Relaxed crystal structures

Li5Fe3Ti2O10 (P1), relaxed in r2SCAN+U:
{"group": "P1", "cell": {"a": 5.134, "b": 5.156, "c": 7.821, "alpha": 70.86, "beta": 71.3, "gamma": 80.32}, "sites": [["Li", "1a", 0, 0, 0], ["Li", "1a", 0.0151, 0.3765, 0.1839], ["Li", "1a", 0.026, 0.8265, 0.3829], ["Li", "1a", 0.0383, 0.215, 0.5713], ["Li", "1a", 0.5219, 0.1145, 0.2796], ["Fe", "1a", 0.0198, 0.6003, 0.7867], ["Fe", "1a", 0.5162, 0.3027, 0.8913], ["Fe", "1a", 0.5283, 0.9098, 0.6781], ["Ti", "1a", 0.4938, 0.7232, 0.0906], ["Ti", "1a", 0.5431, 0.5075, 0.4709], ["O", "1a", 0.2706, 0.0329, 0.1361], ["O", "1a", 0.2885, 0.8281, 0.5456], ["O", "1a", 0.284, 0.6739, 0.936], ["O", "1a", 0.3003, 0.2617, 0.7141], ["O", "1a", 0.3035, 0.4725, 0.3278], ["O", "1a", 0.7403, 0.7428, 0.2376], ["O", "1a", 0.7483, 0.9376, 0.848], ["O", "1a", 0.7581, 0.1732, 0.4467], ["O", "1a", 0.7622, 0.5735, 0.6171], ["O", "1a", 0.7583, 0.3785, 0.0266]]}

Li5Fe3Ti2O10 (P-1), relaxed in r2SCAN+U:
{"group": "P-1", "cell": {"a": 5.152, "b": 5.133, "c": 7.911, "alpha": 70.69, "beta": 70.25, "gamma": 80.7}, "sites": [["Li", "1g", 0, 0.5, 0.5], ["Li", "2i", -0.0028, 0.094, 0.302], ["Li", "2i", 0.0012, 0.6991, 0.099], ["Fe", "1d", 0.5, 0, 0], ["Fe", "2i", 0.5034, 0.203, 0.5982], ["Ti", "2i", 0.4924, 0.3961, 0.2111], ["O", "2i", 0.2777, 0.9348, 0.851], ["O", "2i", 0.2655, 0.7389, 0.2371], ["O", "2i", 0.2659, 0.5625, 0.6644], ["O", "2i", 0.2541, 0.1754, 0.4331], ["O", "2i", 0.28, 0.3512, 0.0435]]}
